Relaxed surfaces of HfAl12 (P63/m)

Miller indices refer to the conventional cell with roughly a = 10.2 Å, c = 4.7 Å. A slab's termination, or an adsorbate's site, needn't be the most stable one. Unless it was free, the lattice is the bulk crystal's, which may come from another functional.

A (0001) slab (48 Al and 4 Hf atoms), relaxed in RPBE:
52
Lattice="10.4987 0 0 -5.2494 9.0922 0 0 0 22.0672" pbc="T T F"
Al 6.121 0.235 7.39
Al 3.289 0.864 7.414
Al 8.106 2.416 7.414
Al 2.392 3.674 7.39
Al 7.235 5.183 7.39
Al 4.353 5.812 7.414
Al -0.346 4.459 7.509
Al 1.561 6.563 7.509
Al -1.215 7.162 7.509
Al 0.37 1.614 7.555
Al -4.037 7.965 7.555
Al 3.667 8.606 7.555
Hf 5.249 3.031 7.723
Al 6.678 1.742 9.81
Al 3.419 2.438 9.81
Al -2.008 3.952 9.843
Al 5.651 4.912 9.81
Al 2.831 5.377 9.843
Al -0.823 8.855 9.843
Al 1.6 0.412 9.882
Al 9.342 1.18 9.882
Al 0.824 3.261 9.867
Al -2.837 6.748 9.867
Al 4.806 7.501 9.882
Al 2.013 8.175 9.867
Hf 0 6.061 10.131
Hf 5.249 3.031 11.936
Al 6.072 0.237 12.224
Al 3.236 0.917 12.2
Al 0.444 1.592 12.186
Al 8.086 2.344 12.2
Al 2.419 3.715 12.224
Al 7.258 5.14 12.224
Al 4.426 5.831 12.2
Al -4.093 7.912 12.186
Al 3.649 8.681 12.186
Al -0.402 4.18 12.257
Al 1.83 6.654 12.257
Al -1.429 7.35 12.257
Hf 0 6.061 14.344
Al 1.582 0.487 14.513
Al 9.286 1.127 14.513
Al 4.88 7.478 14.513
Al 6.464 1.93 14.558
Al 3.689 2.529 14.558
Al 5.596 4.633 14.558
Al 0.896 3.28 14.653
Al -1.986 3.909 14.678
Al 2.857 5.418 14.678
Al -2.857 6.676 14.653
Al 1.96 8.228 14.653
Al -0.871 8.857 14.678

A (0001) slab with N added as an adsorbate (48 Al, 4 Hf and 1 N atoms), relaxed in RPBE with the first 26 atoms held:
53
Lattice="10.4987 0 0 -5.2494 9.0922 0 0 0 22.0672" pbc="T T F"
Al 6.121 0.235 6.14
Al 2.392 3.674 6.14
Al 7.235 5.183 6.14
Al 3.289 0.864 6.164
Al 8.106 2.416 6.164
Al 4.353 5.812 6.164
Al 0.37 1.614 6.305
Al -0.346 4.459 6.259
Al 1.561 6.563 6.259
Al -1.215 7.162 6.259
Al -4.037 7.965 6.305
Al 3.667 8.606 6.305
Hf 5.249 3.031 6.473
Al 1.6 0.412 8.632
Al 9.342 1.18 8.632
Al 6.678 1.742 8.56
Al 3.419 2.438 8.56
Al 0.824 3.261 8.617
Al -2.008 3.952 8.593
Al 5.651 4.912 8.56
Al 2.831 5.377 8.593
Al -2.837 6.748 8.617
Al 4.806 7.501 8.632
Al 2.013 8.175 8.617
Al -0.823 8.855 8.593
Hf 0 6.061 8.881
Hf 5.235 2.997 10.713
Al 3.217 0.913 10.9
Al 8.078 2.29 10.902
Al 3.672 8.661 10.94
Al 6.022 0.172 10.995
Al 0.478 1.562 10.951
Al 2.411 3.702 10.996
Al -0.432 4.128 10.959
Al 7.273 5.099 10.968
Al 4.462 5.809 10.975
Al 1.878 6.641 10.996
Al -1.439 7.354 11.015
Al -4.072 7.91 10.969
Hf 0.01 6.005 13.015
Al 9.324 1.064 13.249
Al 6.606 1.894 13.225
Al 3.651 2.544 13.285
Al 0.844 3.271 13.35
Al 5.576 4.565 13.311
Al 4.891 7.418 13.285
Al 1.539 0.43 13.36
Al -1.937 3.853 13.433
Al -2.861 6.494 13.398
Al 1.967 8.17 13.41
Al 2.845 5.328 13.464
Al -0.807 8.582 13.651
N 3.246 0.845 13.966

A (0001) slab with N added as an adsorbate (48 Al, 4 Hf and 1 N atoms), relaxed in RPBE with the first 26 atoms held:
53
Lattice="10.4987 0 0 -5.2494 9.0922 0 0 0 22.0672" pbc="T T F"
Al 6.121 0.235 6.14
Al 2.392 3.674 6.14
Al 7.235 5.183 6.14
Al 3.289 0.864 6.164
Al 8.106 2.416 6.164
Al 4.353 5.812 6.164
Al 0.37 1.614 6.305
Al -0.346 4.459 6.259
Al 1.561 6.563 6.259
Al -1.215 7.162 6.259
Al -4.037 7.965 6.305
Al 3.667 8.606 6.305
Hf 5.249 3.031 6.473
Al 1.6 0.412 8.632
Al 9.342 1.18 8.632
Al 6.678 1.742 8.56
Al 3.419 2.438 8.56
Al 0.824 3.261 8.617
Al -2.008 3.952 8.593
Al 5.651 4.912 8.56
Al 2.831 5.377 8.593
Al -2.837 6.748 8.617
Al 4.806 7.501 8.632
Al 2.013 8.175 8.617
Al -0.823 8.855 8.593
Hf 0 6.061 8.881
Hf 5.225 3.031 10.651
Al 6.084 0.239 10.949
Al 3.242 0.872 10.941
Al 0.396 1.622 10.937
Al 2.397 3.717 10.947
Al 4.4 5.842 10.939
Al -4.062 7.91 10.914
Al 3.63 8.66 10.918
Al 8.09 2.387 10.959
Al 7.223 5.147 11.025
Al -0.44 4.342 11.144
Al 1.73 6.612 11.095
Al -1.327 7.231 11.158
Al 3.68 2.522 13.235
Al 5.55 4.625 13.245
Al 4.881 7.478 13.23
Al 1.665 0.359 13.266
Al 9.357 1.173 13.265
Al 6.462 1.948 13.269
Al 0.937 3.187 13.378
Al 2.02 8.263 13.407
Al -0.781 8.922 13.391
Al 2.88 5.382 13.47
Hf -0.014 6.035 13.521
Al -2.051 3.873 13.627
Al -2.897 6.687 13.567
N -1.7 5.521 14.47

A (0001) slab with N added as an adsorbate (48 Al, 4 Hf and 1 N atoms), relaxed in RPBE with the first 26 atoms held:
53
Lattice="10.4987 0 0 -5.2494 9.0922 0 0 0 22.0672" pbc="T T F"
Al 6.121 0.235 6.14
Al 2.392 3.674 6.14
Al 7.235 5.183 6.14
Al 3.289 0.864 6.164
Al 8.106 2.416 6.164
Al 4.353 5.812 6.164
Al 0.37 1.614 6.305
Al -0.346 4.459 6.259
Al 1.561 6.563 6.259
Al -1.215 7.162 6.259
Al -4.037 7.965 6.305
Al 3.667 8.606 6.305
Hf 5.249 3.031 6.473
Al 1.6 0.412 8.632
Al 9.342 1.18 8.632
Al 6.678 1.742 8.56
Al 3.419 2.438 8.56
Al 0.824 3.261 8.617
Al -2.008 3.952 8.593
Al 5.651 4.912 8.56
Al 2.831 5.377 8.593
Al -2.837 6.748 8.617
Al 4.806 7.501 8.632
Al 2.013 8.175 8.617
Al -0.823 8.855 8.593
Hf 0 6.061 8.881
Hf 5.218 3.01 10.683
Al 3.211 0.924 10.944
Al 0.409 1.595 10.922
Al 8.051 2.352 10.926
Al 3.694 8.68 10.93
Al 6.075 0.196 10.963
Al 2.389 3.758 10.988
Al -0.443 4.18 11.008
Al 7.234 5.147 10.982
Al 4.48 5.84 10.963
Al 1.882 6.665 10.986
Al -1.428 7.348 10.983
Al -4.074 7.927 11.217
Hf 0.049 6.088 13.051
Al 9.201 1.221 13.233
Al 1.658 0.759 13.28
Al 6.492 1.929 13.262
Al 3.727 2.563 13.293
Al 5.636 4.585 13.295
Al 4.672 7.433 13.335
N -4.023 8.01 13.332
Al -2.006 3.992 13.431
Al 2.032 8.209 13.44
Al -0.708 8.901 13.401
Al 0.837 3.337 13.469
Al 2.872 5.356 13.454
Al -2.712 6.639 13.467
